Relaxed surfaces of HfPt5Sn (P4/mmm)

Miller indices refer to the conventional cell with roughly a = 4.0 Å, c = 7.4 Å. A slab's termination, or an adsorbate's site, needn't be the most stable one. Unless it was free, the lattice is the bulk crystal's, which may come from another functional.

A (001) slab (4 Hf, 20 Pt and 4 Sn atoms), relaxed in LDA:
28
Lattice="5.6294 0 0 0 5.6294 0 0 0 29.8927" pbc="T T F"
Sn 2.815 0 7.64
Pt 1.36 1.455 9.3
Pt 4.269 1.455 9.3
Pt 1.36 4.175 9.3
Pt 4.269 4.175 9.3
Hf 0 0 11.182
Pt 2.815 0 11.207
Hf 2.815 2.815 11.182
Pt 0 2.815 11.256
Pt 1.411 1.404 13.158
Pt 4.219 1.404 13.158
Pt 1.411 4.225 13.158
Pt 4.219 4.225 13.158
Sn 0 2.815 14.94
Sn 2.815 0 14.953
Pt 1.404 1.411 16.735
Pt 4.225 1.411 16.735
Pt 1.404 4.219 16.735
Pt 4.225 4.219 16.735
Pt 2.815 0 18.637
Hf 0 0 18.711
Pt 0 2.815 18.686
Hf 2.815 2.815 18.711
Pt 1.455 1.36 20.593
Pt 4.175 1.36 20.593
Pt 1.455 4.269 20.593
Pt 4.175 4.269 20.593
Sn 0 2.815 22.253

A (001) slab (2 Hf, 10 Pt and 2 Sn atoms), relaxed in LDA with the first 7 atoms held:
14
Lattice="3.9806 0 0 0 3.9806 0 0 0 28.0934" pbc="T T F"
Hf 0 0 11.223
Pt 1.99 1.99 11.223
Pt 1.99 0 13.147
Pt 0 1.99 13.147
Sn 1.99 1.99 14.946
Pt 1.99 0 16.746
Pt 0 1.99 16.746
Sn 1.99 1.99 7.474
Pt 1.99 0 9.278
Pt 0 1.99 9.278
Hf 0 0 18.717
Pt 1.99 1.99 18.689
Pt 1.99 0 20.541
Pt 0 1.99 20.541

A (112) slab (5 Hf, 25 Pt and 5 Sn atoms), relaxed in LDA:
35
Lattice="5.6294 0 0 0 9.3348 0 0 0 24.0562" pbc="T T F"
Sn 0 1.212 7.463
Pt 1.456 3.564 7.517
Pt 4.173 3.564 7.517
Pt 2.815 5.878 7.549
Pt 1.374 8.237 7.628
Pt 4.255 8.237 7.628
Hf 0 5.895 7.655
Pt 1.394 1.81 9.725
Pt 4.235 1.81 9.725
Sn 2.815 8.905 9.74
Pt 0 4.2 9.81
Hf 2.815 4.212 9.754
Pt 1.414 6.603 9.869
Pt 4.215 6.603 9.869
Pt 1.413 0.159 11.966
Pt 4.216 0.159 11.966
Hf 0 2.545 12.028
Pt 2.815 2.545 12.028
Sn 0 7.213 12.028
Pt 1.413 4.932 12.09
Pt 4.216 4.932 12.09
Pt 0 0.89 14.246
Pt 1.414 7.823 14.187
Pt 4.215 7.823 14.187
Hf 2.815 0.879 14.302
Pt 1.394 3.28 14.332
Pt 4.235 3.28 14.332
Sn 2.815 5.52 14.316
Pt 1.374 6.189 16.428
Pt 4.255 6.189 16.428
Hf 0 8.53 16.401
Pt 1.456 1.526 16.539
Pt 4.173 1.526 16.539
Pt 2.815 8.548 16.507
Sn 0 3.878 16.593

A (113) slab (12 Hf, 60 Pt and 12 Sn atoms), relaxed in LDA:
84
Lattice="5.6294 0 0 0 22.5167 0 0 0 26.1699" pbc="T T F"
Sn 0 0.53 7.472
Pt 1.483 2.686 7.975
Pt 4.147 2.686 7.975
Pt 1.397 13.914 8.027
Pt 4.233 13.914 8.027
Pt 0 16.148 8.444
Pt 2.815 4.946 8.454
Hf 0 4.905 8.564
Hf 2.815 16.133 8.598
Pt 1.373 7.2 8.997
Pt 4.256 7.2 8.997
Pt 1.434 18.409 8.96
Pt 4.195 18.409 8.96
Sn 0 9.479 9.247
Sn 2.815 20.671 9.253
Pt 1.414 0.407 9.737
Pt 4.216 0.407 9.737
Pt 1.446 11.716 9.76
Pt 4.183 11.716 9.76
Pt 0 2.749 10.319
Hf 2.815 2.787 10.295
Hf 0 14.033 10.282
Pt 2.815 14.002 10.351
Pt 1.415 5.113 10.86
Pt 4.214 5.113 10.86
Pt 1.393 16.369 10.886
Pt 4.237 16.369 10.886
Sn 2.815 7.405 11.188
Sn 0 18.666 11.179
Pt 1.394 9.619 11.594
Pt 4.235 9.619 11.594
Pt 1.42 20.884 11.607
Pt 4.209 20.884 11.607
Hf 0 0.679 12.148
Pt 2.815 0.691 12.157
Pt 0 11.937 12.157
Hf 2.815 11.922 12.162
Pt 1.406 3.015 12.708
Pt 4.223 3.015 12.708
Pt 1.405 14.268 12.712
Pt 4.224 14.268 12.712
Sn 0 5.279 13.077
Sn 2.815 16.532 13.093
Pt 1.409 7.543 13.458
Pt 4.22 7.543 13.458
Pt 1.408 18.796 13.462
Pt 4.221 18.796 13.462
Hf 0 9.89 14.008
Pt 2.815 9.874 14.013
Pt 0 21.12 14.013
Hf 2.815 21.132 14.022
Pt 1.394 0.928 14.563
Pt 4.235 0.928 14.563
Pt 1.42 12.193 14.576
Pt 4.209 12.193 14.576
Sn 2.815 3.146 14.991
Sn 0 14.407 14.982
Pt 1.422 5.442 15.284
Pt 4.207 5.442 15.284
Pt 1.399 16.698 15.31
Pt 4.23 16.698 15.31
Pt 0 7.81 15.819
Hf 2.815 7.778 15.888
Hf 0 19.025 15.875
Pt 2.815 19.063 15.851
Pt 1.368 10.096 16.41
Pt 4.261 10.096 16.41
Pt 1.401 21.404 16.433
Pt 4.228 21.404 16.433
Sn 0 1.14 16.917
Sn 2.815 12.332 16.922
Pt 1.381 3.402 17.21
Pt 4.249 3.402 17.21
Pt 1.442 14.611 17.173
Pt 4.188 14.611 17.173
Hf 0 5.678 17.572
Hf 2.815 16.907 17.606
Pt 2.815 5.663 17.726
Pt 0 16.866 17.716
Pt 1.418 7.897 18.143
Pt 4.211 7.897 18.143
Pt 1.332 19.125 18.195
Pt 4.297 19.125 18.195
Sn 2.815 21.282 18.698
